Relaxed structures: Pbcn AlTaO4(010) on C2/c BiO2(001)

3 cells of AlTaO4(010) on 2 of BiO2(001), with [10-1] along [1-10]; the film is strained by +2.8% and −2.3% in the plane and +0.1% along its normal. The learned potential PET-MAD placed the film on the substrate, for up to three pairs of terminations. DFT then relaxed up to 6 Å on each side of the interface, with the rest of the substrate held and the rest of the film rigid, and the same atoms of each slab alone.

The interface (24 Al, 32 Bi, 160 O and 24 Ta atoms), relaxed in r2SCAN+rVV10:
240
Lattice="2.5826 6.1784 0 -7.7479 6.1784 0 0 0 60.48" pbc="T T F"
O -1.823 5.273 7.683
O -1.395 6.425 8.139
Bi -3.675 3.789 8.527
O -4.876 5.429 8.624
O -2.412 8.668 9.679
Bi -6.247 6.132 10.006
O -4.947 10.47 10.165
O -2.603 4.229 10.321
Bi -1.575 6.693 10.438
O 0.47 7.387 10.893
O -4.502 7.222 11.118
O -0.208 4.819 11.338
Bi -3.833 9.188 11.29
Bi -1.305 3.049 11.525
O -5.412 4.881 11.55
O 0.299 1.854 12.184
O -2.209 8.129 12.26
Bi 1.234 5.644 12.715
Bi -3.935 5.74 12.855
O -4.935 9.534 13.101
O -2.296 3.38 13.281
O -0.462 6.48 13.803
O -5.621 6.481 13.909
O 0.412 4.113 14.128
Bi -6.463 8.384 14.079
Bi -1.305 8.377 14.139
O -4.74 4.094 14.203
O -0.334 1.045 14.857
O -2.917 7.223 14.857
Bi -1.22 4.858 15.402
Bi -3.802 11.037 15.402
O -2.917 2.493 15.948
O -5.499 8.671 15.948
O -4.727 5.611 16.606
O 0.438 5.611 16.606
Bi -1.291 1.327 16.721
Bi -3.874 7.506 16.721
O -0.438 3.222 16.835
O -3.021 9.401 16.835
O -7.414 6.34 17.494
O -2.249 6.34 17.494
Bi -3.946 3.975 18.039
Bi 1.22 3.975 18.039
O -4.831 7.788 18.585
O 0.334 7.788 18.585
O -5.603 4.727 19.243
O -0.438 4.727 19.243
Bi -6.457 6.622 19.358
Bi -1.291 6.622 19.358
O 0.438 2.339 19.472
O -2.144 8.518 19.472
O -2.917 5.457 20.131
O 2.249 5.457 20.131
Bi -1.22 3.091 20.677
Bi -3.802 9.27 20.677
O -5.499 6.904 21.222
O -0.334 6.904 21.222
O -4.727 3.844 21.881
O 0.438 3.844 21.881
Bi -3.874 5.739 21.995
Bi 1.291 5.739 21.995
O -0.438 1.456 22.11
O -3.021 7.634 22.11
O -2.249 4.574 22.768
O -4.831 10.752 22.768
Bi -6.528 8.387 23.314
Bi -1.363 8.387 23.314
O -4.831 6.021 23.859
O 0.334 6.021 23.859
O -2.985 9.151 24.519
O -0.372 2.995 24.554
Bi -1.285 4.865 24.629
Bi -3.841 11.027 24.635
O -7.278 6.745 24.824
O -2.11 6.778 24.808
O -2.844 3.628 25.4
O -5.434 9.818 25.462
Bi -1.328 1.345 25.963
Bi -3.873 7.283 26.007
O -5.383 5.263 26.41
O -0.328 5.17 26.486
Bi -3.873 3.994 27.22
Bi 1.245 3.965 27.165
O -2.901 5.846 27.338
O -0.05 2.369 27.412
O -2.982 8.835 27.376
O 1.937 5.893 27.564
O -0.353 8.374 27.76
O -5.465 8.864 28.529
Bi -1.04 6.706 29.004
O -4.532 4.415 29.161
Bi 0.298 0.823 29.304
Bi -3.598 9.402 29.366
O -2.878 7.516 29.944
O 0.847 7.339 29.999
O -4.825 11.065 29.962
O -1.666 5.778 31.296
O -3.348 2.717 31.441
O -5.069 6.904 31.366
O 0.144 1.775 31.463
O 0.876 4.69 31.494
O -3.458 9.752 31.491
Al -1.682 2.023 31.618
Al -3.305 6.542 31.557
Al -5.124 10.579 31.706
Ta -0.427 5.22 32.654
Ta -6.267 7.406 32.701
Ta -1.949 9.494 32.707
O -3.788 5.141 32.83
O -1.27 3.41 32.885
O -4.631 11.766 32.942
O 0.494 7.067 32.961
O -2.896 7.595 32.967
O -5.483 9.228 32.953
O 0.77 4.719 34.338
O -0.955 8.887 34.338
O 0.26 1.769 34.358
O -1.476 5.825 34.356
O -5.245 6.819 34.361
O -3.192 10.018 34.353
Ta -1.614 2.187 34.576
Ta -3.327 6.379 34.572
Ta -5.08 10.467 34.613
Al -0.343 5.286 35.72
Al -6.375 7.375 35.739
Al -2.07 9.459 35.728
O -1.34 3.657 35.794
O -3.663 4.895 35.782
O 0.627 6.928 35.793
O -3.045 7.81 35.798
O -5.388 9.003 35.81
O -4.775 11.933 35.809
O 0.203 1.793 37.102
O 0.819 4.716 37.102
O -1.519 5.912 37.102
O -5.207 6.775 37.102
O -0.903 8.835 37.102
O -3.241 10.031 37.102
Al -2.501 4.283 37.157
Al 1.804 6.342 37.157
Al -4.223 8.402 37.157
Ta 0.513 3.252 38.327
Ta -5.513 5.311 38.327
Ta -1.208 7.371 38.327
O -1.389 3.7 38.546
O -3.613 4.867 38.546
O 0.692 6.926 38.546
O -3.11 7.819 38.546
O -5.334 8.986 38.546
O -4.832 11.938 38.546
O 0.173 1.97 39.961
O 0.853 4.539 39.963
O -1.549 6.089 39.961
O -5.173 6.598 39.963
O -0.869 8.658 39.963
O -3.271 10.208 39.961
Ta -2.502 4.281 40.17
Ta 1.803 6.341 40.17
Ta -4.223 8.4 40.17
Al 0.513 3.253 41.332
Al -5.513 5.313 41.332
Al -1.208 7.372 41.332
O -1.317 3.535 41.452
O -3.683 5.03 41.453
O 0.621 7.09 41.453
O -3.039 7.654 41.452
O -5.405 9.149 41.453
O -4.761 11.773 41.452
O 0.191 1.941 42.71
O 0.835 4.566 42.711
O -1.531 6.06 42.71
O -5.191 6.625 42.711
O -0.887 8.685 42.711
O -3.252 10.179 42.71
Al -1.639 2.222 42.831
Al -3.361 6.341 42.831
Al -5.082 10.46 42.831
Ta -0.349 5.311 43.993
Ta -6.375 7.37 43.993
Ta -2.07 9.43 43.993
O -1.298 3.507 44.2
O -3.704 5.06 44.201
O 0.601 7.12 44.201
O -3.02 7.626 44.2
O -5.425 9.179 44.201
O -4.742 11.745 44.2
O 0.262 1.776 45.618
O 0.763 4.729 45.618
O -1.46 5.895 45.618
O -5.263 6.789 45.618
O -0.959 8.848 45.618
O -3.182 10.014 45.618
Ta -1.639 2.223 45.835
Ta -3.36 6.342 45.835
Ta -5.082 10.461 45.835
Al -0.347 5.311 47.006
Al -6.373 7.371 47.006
Al -2.069 9.43 47.006
O -1.331 3.684 47.063
O -3.672 4.883 47.061
O 0.633 6.942 47.061
O -3.053 7.803 47.063
O -5.394 9.002 47.061
O -4.775 11.922 47.063
O 0.197 1.792 48.356
O 0.826 4.718 48.357
O -1.524 5.91 48.356
O -5.2 6.777 48.357
O -0.896 8.836 48.357
O -3.246 10.03 48.356
Al -2.5 4.283 48.464
Al 1.804 6.342 48.464
Al -4.222 8.402 48.464
Ta 0.514 3.253 49.526
Ta -5.512 5.313 49.526
Ta -1.208 7.372 49.526
O -1.36 3.736 49.844
O -3.64 4.83 49.843
O 0.664 6.89 49.843
O -3.082 7.855 49.844
O -5.362 8.949 49.843
O -4.804 11.974 49.844
O 0.07 1.966 51.221
O 0.958 4.541 51.222
O -1.652 6.085 51.221
O -5.068 6.601 51.222
O -0.764 8.66 51.222
O -3.374 10.204 51.221
Ta -2.498 4.282 51.576
Ta 1.807 6.342 51.576
Ta -4.22 8.401 51.576
Al 0.515 3.253 52.372
Al -5.512 5.312 52.372
Al -1.207 7.372 52.372
O -1.136 3.774 52.78
O -3.86 4.791 52.78
O -7.162 5.834 52.78
O 0.444 6.851 52.78
O -2.858 7.893 52.78
O -5.582 8.91 52.78

The strained slab of Pbcn AlTaO4(010) alone (24 Al, 96 O and 24 Ta atoms), relaxed in r2SCAN+rVV10:
144
Lattice="2.5826 6.1784 0 -7.7479 6.1784 0 0 0 34.56" pbc="T T F"
O 0.011 1.71 6.59
O -3.287 2.749 6.59
O 1.018 4.809 6.59
O -1.711 5.829 6.59
O -5.008 6.868 6.59
O -3.433 9.948 6.59
Al -1.638 2.23 6.999
Al -3.36 6.348 6.999
Al -5.081 10.467 6.999
Ta -0.346 5.319 7.788
Ta -6.373 7.378 7.788
Ta -2.068 9.438 7.788
O -1.195 3.514 8.155
O -3.803 5.064 8.155
O 0.502 7.124 8.155
O -2.917 7.633 8.155
O -5.524 9.183 8.156
O -4.639 11.752 8.155
O 0.238 1.748 9.522
O 0.79 4.771 9.522
O -1.484 5.867 9.522
O -5.236 6.83 9.522
O -0.932 8.89 9.522
O -3.206 9.986 9.522
Ta -1.638 2.23 9.838
Ta -3.36 6.348 9.838
Ta -5.082 10.467 9.838
Al -0.347 5.319 10.896
Al -6.373 7.378 10.896
Al -2.069 9.438 10.896
O -1.323 3.696 11.013
O -3.676 4.883 11.013
O 0.627 6.943 11.014
O -3.045 7.814 11.013
O -5.399 9.002 11.014
O -4.766 11.933 11.014
O 0.204 1.799 12.3
O 0.82 4.721 12.3
O -1.518 5.918 12.3
O -5.206 6.781 12.3
O -0.901 8.84 12.3
O -3.24 10.037 12.3
Al -2.499 4.288 12.355
Al 1.805 6.348 12.355
Al -4.221 8.407 12.355
Ta 0.515 3.258 13.526
Ta -5.511 5.317 13.526
Ta -1.207 7.376 13.526
O -1.387 3.706 13.744
O -3.611 4.872 13.744
O 0.693 6.932 13.744
O -3.109 7.825 13.744
O -5.333 8.991 13.744
O -4.831 11.944 13.744
O 0.174 1.976 15.159
O 0.854 4.544 15.161
O -1.548 6.095 15.159
O -5.172 6.604 15.161
O -0.868 8.663 15.161
O -3.269 10.214 15.159
Ta -2.5 4.287 15.369
Ta 1.804 6.346 15.369
Ta -4.222 8.406 15.369
Al 0.515 3.259 16.531
Al -5.511 5.318 16.531
Al -1.207 7.378 16.531
O -1.316 3.541 16.65
O -3.038 7.66 16.65
O -4.76 11.779 16.65
O -3.682 5.036 16.652
O 0.622 7.095 16.652
O -5.404 9.155 16.652
O 0.192 1.947 17.908
O 0.836 4.572 17.909
O -1.529 6.066 17.908
O -5.19 6.631 17.909
O -0.886 8.69 17.909
O -3.251 10.185 17.908
Al -1.637 2.227 18.029
Al -3.359 6.346 18.029
Al -5.081 10.465 18.029
Ta -0.347 5.316 19.191
Ta -6.373 7.376 19.191
Ta -2.069 9.435 19.191
O -1.297 3.512 19.398
O -3.702 5.066 19.4
O 0.602 7.125 19.4
O -3.019 7.631 19.398
O -5.424 9.184 19.4
O -4.741 11.75 19.398
O 0.263 1.781 20.816
O 0.764 4.735 20.816
O -1.459 5.9 20.816
O -5.262 6.794 20.816
O -0.957 8.854 20.816
O -3.18 10.019 20.816
Ta -1.637 2.228 21.033
Ta -3.359 6.347 21.033
Ta -5.081 10.466 21.033
Al -0.346 5.317 22.205
Al -6.372 7.377 22.205
Al -2.068 9.436 22.205
O -1.33 3.689 22.262
O -3.67 4.888 22.259
O 0.634 6.948 22.259
O -3.052 7.808 22.262
O -5.392 9.007 22.259
O -4.773 11.927 22.262
O 0.199 1.797 23.554
O 0.827 4.723 23.555
O -1.523 5.916 23.554
O -5.199 6.783 23.555
O -0.894 8.842 23.555
O -3.245 10.035 23.554
Al -2.499 4.288 23.662
Al 1.806 6.348 23.662
Al -4.221 8.407 23.662
Ta 0.515 3.259 24.724
Ta -5.511 5.318 24.724
Ta -1.206 7.378 24.724
O -1.359 3.742 25.042
O -3.639 4.836 25.041
O 0.666 6.895 25.041
O -3.081 7.861 25.042
O -5.361 8.955 25.041
O -4.802 11.979 25.042
O 0.071 1.971 26.419
O 0.959 4.547 26.421
O -1.651 6.09 26.419
O -5.067 6.606 26.421
O -0.762 8.665 26.421
O -3.372 10.209 26.419
Ta -2.496 4.288 26.774
Ta 1.808 6.347 26.774
Ta -4.218 8.407 26.774
Al 0.516 3.258 27.57
Al -5.51 5.318 27.57
Al -1.206 7.377 27.57
O -1.135 3.78 27.978
O -3.859 4.797 27.979
O -7.161 5.839 27.978
O 0.446 6.856 27.979
O -2.857 7.899 27.978
O -5.58 8.916 27.979

The interface (24 Al, 32 Bi, 160 O and 24 Ta atoms), relaxed in r2SCAN+rVV10:
240
Lattice="2.5826 6.1784 0 -7.7479 6.1784 0 0 0 57.6" pbc="T T F"
Bi -3.991 3.705 6.794
O -0.854 7.822 6.784
O -5.319 5.688 7.039
O 0.043 1.902 7.905
O -2.922 8.88 7.928
O -2.607 4.03 8.343
Bi -6.403 6.534 8.501
Bi -1.598 6.889 8.467
O -5.173 11.05 8.899
Bi -1.191 2.878 9.433
O -0.321 4.733 9.55
O 0.266 7.289 9.484
O -4.786 7.506 9.525
Bi -3.929 9.444 9.659
O -5.364 5.013 9.837
O -2.342 8.175 10.442
O 0.316 1.708 10.501
Bi 1.123 5.638 10.854
Bi -3.867 5.787 11.146
O -2.287 3.333 11.303
O -4.922 9.628 11.49
O -0.554 6.439 12.1
O -5.553 6.511 12.244
Bi -6.492 8.37 12.328
Bi -1.238 8.394 12.259
O 0.368 4.054 12.392
O -4.67 4.12 12.451
O -0.334 1.045 13.081
O -2.917 7.223 13.081
Bi -1.22 4.858 13.626
Bi -3.802 11.037 13.626
O -2.917 2.493 14.172
O -5.499 8.671 14.172
O -4.727 5.611 14.83
O 0.438 5.611 14.83
Bi -1.291 1.327 14.945
Bi -3.874 7.506 14.945
O -0.438 3.222 15.059
O -3.021 9.401 15.059
O -7.414 6.34 15.718
O -2.249 6.34 15.718
Bi -3.946 3.975 16.264
Bi 1.22 3.975 16.264
O -4.831 7.788 16.809
O 0.334 7.788 16.809
O -5.603 4.727 17.468
O -0.438 4.727 17.468
Bi -6.457 6.622 17.582
Bi -1.291 6.622 17.582
O 0.438 2.339 17.697
O -2.144 8.518 17.697
O -2.917 5.457 18.355
O 2.249 5.457 18.355
Bi -1.22 3.091 18.901
Bi -3.802 9.27 18.901
O -5.499 6.904 19.446
O -0.334 6.904 19.446
O -4.727 3.844 20.105
O 0.438 3.844 20.105
Bi -3.874 5.739 20.219
Bi 1.291 5.739 20.219
O -0.438 1.456 20.334
O -3.021 7.634 20.334
O -2.249 4.574 20.992
O -4.831 10.752 20.992
Bi -6.528 8.387 21.538
Bi -1.363 8.387 21.538
O -4.831 6.021 22.083
O 0.334 6.021 22.083
O -3.042 9.147 22.738
O -0.424 2.975 22.751
Bi -1.265 4.864 22.817
Bi -3.887 11.046 22.901
O -7.305 6.731 22.953
O -2.067 6.805 23.041
O -3.001 3.816 23.509
O -5.393 9.81 23.837
Bi -3.804 7.498 24.123
Bi -1.314 1.282 24.204
O -0.311 5.145 24.639
O -5.478 5.274 24.82
O 0.403 1.942 25.335
Bi -3.618 3.939 25.488
O -2.598 8.656 25.526
Bi 1.15 3.878 25.61
O -2.78 5.828 25.703
O 1.996 5.839 25.678
O -2.434 2.373 26.014
O -5.168 8.563 26.428
Bi -6.46 6.418 26.587
Bi -1.027 6.234 26.961
O -0.147 4.244 27.14
O -4.567 4.411 27.299
Bi -3.474 9.164 27.457
O -4.789 10.763 27.855
O -2.865 7.338 28.051
O 0.073 1.658 29.328
O -1.596 5.68 29.29
O -3.183 2.689 29.394
O -5.036 6.835 29.418
O 1.011 4.91 29.555
Al -3.26 6.455 29.605
O -3.329 9.763 29.565
Al -5.035 10.577 29.657
Al -1.526 2.228 29.802
Ta -6.316 7.42 30.611
Ta -0.324 5.33 30.698
Ta -1.831 9.442 30.704
O -3.685 5.087 30.857
O -5.487 9.23 30.881
O -4.553 11.747 30.941
O -1.127 3.49 30.995
O 0.571 7.162 31.011
O -2.774 7.552 30.964
O -5.168 6.839 32.311
O -3.103 9.984 32.332
O 0.325 1.756 32.358
O 0.859 4.758 32.365
O -1.394 5.865 32.4
O -0.855 8.888 32.374
Ta -3.282 6.388 32.589
Ta -4.994 10.473 32.583
Ta -1.529 2.209 32.67
Al -0.264 5.305 33.745
Al -6.279 7.373 33.717
Al -1.998 9.463 33.737
O -1.244 3.685 33.841
O -3.589 4.897 33.797
O 0.708 6.937 33.841
O -2.97 7.813 33.814
O -5.304 9.009 33.797
O -4.69 11.924 33.803
O 0.284 1.8 35.115
O 0.9 4.722 35.115
O -1.438 5.918 35.115
O -5.126 6.781 35.115
O -0.821 8.841 35.115
O -3.16 10.037 35.115
Al -2.42 4.289 35.17
Al 1.885 6.348 35.17
Al -4.141 8.408 35.17
Ta 0.594 3.258 36.34
Ta -5.432 5.318 36.34
Ta -1.127 7.377 36.34
O -1.307 3.707 36.559
O -3.531 4.873 36.559
O 0.773 6.932 36.559
O -3.029 7.825 36.559
O -5.253 8.992 36.559
O -4.751 11.944 36.559
O 0.254 1.977 37.973
O 0.934 4.545 37.976
O -1.468 6.096 37.973
O -5.092 6.605 37.976
O -0.788 8.664 37.976
O -3.19 10.215 37.973
Ta -2.42 4.287 38.183
Ta 1.884 6.347 38.183
Ta -4.142 8.406 38.183
Al 0.595 3.26 39.345
Al -5.432 5.319 39.345
Al -1.127 7.379 39.345
O -1.236 3.542 39.465
O -3.602 5.036 39.466
O 0.702 7.096 39.466
O -2.958 7.661 39.465
O -5.324 9.155 39.466
O -4.68 11.78 39.465
O 0.272 1.948 40.723
O 0.916 4.572 40.724
O -1.45 6.066 40.723
O -5.11 6.632 40.724
O -0.806 8.691 40.724
O -3.171 10.185 40.723
Al -1.558 2.228 40.844
Al -3.279 6.347 40.844
Al -5.001 10.466 40.844
Ta -0.268 5.317 42.006
Ta -6.294 7.377 42.006
Ta -1.989 9.436 42.006
O -1.217 3.513 42.213
O -3.622 5.066 42.214
O 0.682 7.126 42.214
O -2.939 7.632 42.213
O -5.344 9.185 42.214
O -4.661 11.751 42.213
O 0.343 1.782 43.631
O 0.844 4.736 43.63
O -1.379 5.901 43.631
O -5.182 6.795 43.63
O -0.878 8.854 43.63
O -3.1 10.02 43.631
Ta -1.557 2.229 43.848
Ta -3.279 6.348 43.848
Ta -5.001 10.467 43.848
Al -0.266 5.318 45.019
Al -6.292 7.377 45.019
Al -1.988 9.437 45.019
O -1.25 3.69 45.076
O -3.591 4.889 45.074
O 0.714 6.949 45.074
O -2.972 7.809 45.076
O -5.312 9.008 45.074
O -4.694 11.928 45.076
O 0.278 1.798 46.369
O 0.907 4.724 46.369
O -1.443 5.917 46.369
O -5.119 6.783 46.369
O -0.815 8.843 46.369
O -3.165 10.036 46.369
Al -2.419 4.289 46.477
Al 1.885 6.349 46.477
Al -4.141 8.408 46.477
Ta 0.595 3.259 47.539
Ta -5.431 5.319 47.539
Ta -1.126 7.378 47.539
O -1.279 3.742 47.857
O -3.559 4.837 47.856
O 0.745 6.896 47.856
O -3.001 7.861 47.857
O -5.281 8.955 47.856
O -4.723 11.98 47.857
O 0.151 1.972 49.234
O 1.039 4.547 49.235
O -1.571 6.091 49.234
O -4.987 6.607 49.235
O -0.683 8.666 49.235
O -3.292 10.21 49.234
Ta -2.417 4.288 49.589
Ta 1.888 6.348 49.589
Ta -4.138 8.407 49.589
Al 0.596 3.259 50.385
Al -5.43 5.318 50.385
Al -1.126 7.378 50.385
O -1.055 3.78 50.793
O -3.779 4.798 50.793
O -7.081 5.84 50.793
O 0.526 6.857 50.793
O -2.777 7.899 50.793
O -5.501 8.917 50.793
